Relaxed surfaces of SnZrO4 (P2/c)

Miller indices refer to the conventional cell with roughly a = 4.8 Å, b = 5.7 Å, c = 5.3 Å, beta = 90.5°. A slab's termination, or an adsorbate's site, needn't be the most stable one. Unless it was free, the lattice is the bulk crystal's, which may come from another functional.

A (111) slab (32 O, 8 Sn and 8 Zr atoms), relaxed in r2SCAN:
48
Lattice="7.2673 0 0 3.3719 6.7314 0 0 0 26.5152" pbc="T T F"
O 3.52 6.111 7.565
O 5.765 3.905 7.929
O 8.002 5.86 7.864
O 2.433 3.475 8.432
Zr 6.001 0.388 8.524
Sn 7.65 4.035 8.512
O 7.633 1.93 8.647
Zr 4.174 4.71 8.76
Sn 2.301 1.525 9.125
O 4.331 1.6 9.364
O 5.491 6.316 9.609
O 9.925 6.012 10.056
O 7.436 4.288 10.509
O 4.624 4.083 10.818
O 2.291 2.113 11.068
Sn 4.349 2.186 11.443
Zr 5.981 5.572 11.501
O 6.361 1.708 11.566
O 4.249 0.113 11.841
Zr 7.925 2.984 12.034
Sn 9.639 6.375 12.016
O 4.404 6.478 12.481
O 9.378 4.475 12.645
O 6.542 4.258 13.053
O 4.098 2.473 13.463
O 1.261 2.257 13.871
O 6.235 0.254 14.034
Sn 1 0.356 14.499
Zr 2.714 3.747 14.482
O 6.39 6.619 14.675
O 4.278 5.023 14.95
Zr 4.659 1.16 15.014
Sn 6.29 4.546 15.072
O 8.348 4.618 15.447
O 6.015 2.649 15.697
O 3.203 2.443 16.006
O 0.714 0.719 16.459
O 5.148 0.415 16.906
O 6.308 5.132 17.151
Sn 8.338 5.207 17.39
Zr 6.466 2.021 17.755
O 3.006 4.802 17.868
Sn 2.989 2.696 18.004
Zr 4.639 6.343 17.992
O 8.206 3.256 18.083
O 4.874 2.826 18.586
O 2.637 0.872 18.651
O 7.119 0.621 18.95

A (11-1) slab (32 O, 8 Sn and 8 Zr atoms), relaxed in r2SCAN:
48
Lattice="7.0575 0 0 -3.2592 6.7866 0 0 0 26.6614" pbc="T T F"
O 2.058 4.875 7.769
O -0.952 5.437 7.891
O 4.437 2.853 7.956
O 0.557 2.311 8.468
Zr 2.609 3.15 8.632
Sn 0.846 6.196 8.62
O 2.75 0.933 8.826
Sn -1.04 3.603 8.888
Zr 0.854 0.103 8.994
O 5.773 0.311 9.41
O 4.444 4.97 9.753
O 0.383 4.778 10.036
O 2.68 3.09 10.675
O 5.576 2.816 10.815
O 0.858 0.718 10.963
Zr 5.836 0.9 11.495
O 3.842 0.345 11.618
Sn 4.2 4.234 11.622
Zr 0.714 4.933 12.036
O 2.684 5.562 11.962
Sn 2.338 1.628 12.062
O -1.31 5.11 12.568
O 0.865 3.009 12.754
O 3.723 2.848 13.083
O 6.055 1.051 13.578
O 1.855 0.89 13.907
O 0.77 5.576 14.094
Sn 0.382 2.271 14.599
Zr -1.253 5.753 14.626
O 3.834 5.124 14.699
O -1.122 3.555 15.043
Sn 2.318 6.452 15.04
Zr 3.941 2.999 15.167
O 1.862 3.181 15.698
O 4.202 1.083 15.846
O 0.04 0.809 15.987
O -0.922 5.908 16.625
O 2.074 5.716 16.908
O 4.005 3.588 17.251
Zr 1.866 3.796 17.667
Sn 3.76 0.296 17.774
O -0.029 2.967 17.836
Zr 0.111 0.75 18.03
Sn -1.385 4.49 18.041
O 2.163 1.588 18.194
O 5.341 1.047 18.706
O 0.413 5.249 18.77
O -2.597 5.811 18.892

A (110) slab (24 O, 6 Sn and 6 Zr atoms), relaxed in r2SCAN:
36
Lattice="5.2496 0 0 0.1431 7.5273 0 0 0 24.9186" pbc="T T F"
O 0.144 0.37 7.552
O 2.353 3.899 7.6
O 2.924 1.105 8.247
O 4.867 4.914 8.189
Zr 3.878 2.916 8.255
Sn 4.097 6.788 8.304
O 2.305 6.311 9.079
O 0.458 2.564 9.241
Sn 1.229 0.692 9.289
Zr 1.362 4.46 9.267
O 3.104 3.451 10.046
O 4.978 7.21 10.087
O 2.132 0.802 11.154
O 0.413 4.592 11.197
Sn 3.961 3.658 11.892
Zr 3.989 7.364 11.897
O 4.756 1.799 12.003
O 3.029 5.549 12.008
O 2.221 3.2 12.91
O 0.493 6.95 12.915
Zr 1.26 1.385 13.022
Sn 1.288 5.091 13.026
O 4.837 4.157 13.721
O 2.975 0.419 13.764
O 0.272 1.539 14.832
O 2.145 5.298 14.872
Sn 3.878 0.53 15.63
Zr 3.887 4.289 15.652
O 4.792 6.184 15.678
O 2.944 2.438 15.839
Sn 1.152 1.961 16.614
O 2.183 0.116 16.671
O 0.383 3.835 16.73
Zr 1.371 5.833 16.663
O 2.897 4.849 17.318
O 4.963 0.851 17.367

A (111) slab (48 O, 12 Sn and 12 Zr atoms), relaxed in r2SCAN with the first 24 atoms held:
72
Lattice="7.2673 0 0 3.3719 6.7314 0 0 0 32.515" pbc="T T F"
O 4.074 2.492 13.5
O 1.245 2.265 13.869
O 6.228 0.234 14.039
Sn 0.974 0.36 14.511
Zr 2.66 3.777 14.542
O 6.358 6.615 14.612
O 4.281 5.009 14.903
Zr 4.607 1.115 14.973
Sn 6.293 4.531 15.004
O 8.306 4.658 15.476
O 6.022 2.626 15.646
O 3.193 2.4 16.015
O 0.702 0.652 16.5
O 5.141 0.426 16.869
O 6.228 5.126 17.039
Zr 6.555 1.937 17.542
Sn 8.241 5.252 17.511
O 2.987 4.775 17.612
O 8.176 3.169 17.903
Sn 2.922 2.692 18.004
Zr 4.607 6.006 17.973
O 4.934 2.818 18.476
O 2.65 0.787 18.646
O 7.089 0.56 19.015
O 3.53 6.123 7.567
O 5.778 3.913 7.927
O 8.013 5.874 7.865
O 2.447 3.485 8.426
Zr 6.011 0.401 8.529
Sn 7.663 4.047 8.511
O 7.649 1.94 8.658
Zr 4.185 4.719 8.757
Sn 2.323 1.536 9.122
O 4.348 1.609 9.378
O 5.502 6.326 9.603
O 9.93 6.015 10.056
O 7.448 4.304 10.506
O 4.627 4.096 10.82
O 2.308 2.118 11.068
Sn 4.356 2.207 11.474
Zr 5.979 5.594 11.496
O 6.362 1.712 11.577
O 4.254 0.125 11.861
Zr 7.94 2.983 12.017
Sn 9.643 6.37 12.015
O 4.4 6.496 12.473
O 9.372 4.475 12.667
O 6.538 4.249 13.014
O 7.997 5.535 19.501
O 5.162 5.309 19.848
O 2.867 3.287 20.042
Zr 3.222 0.069 20.498
Sn 4.892 3.414 20.5
O 6.909 2.927 20.654
O 4.801 1.34 20.938
Sn 6.807 0.845 21.04
Zr 8.555 4.19 21.019
O 1.588 0.934 21.447
O 9.908 5.687 21.695
O 7.086 5.48 22.009
O 4.605 3.768 22.459
O 1.765 3.457 22.912
O 6.815 1.443 23.137
Sn 1.573 1.516 23.393
Zr 3.082 5.064 23.758
O 3.513 1.112 23.856
Zr 5.152 2.651 23.986
Sn 6.872 5.736 24.004
O 4.82 6.299 24.089
O 8.757 5.87 24.588
O 6.521 3.909 24.65
O 3.737 3.661 24.948
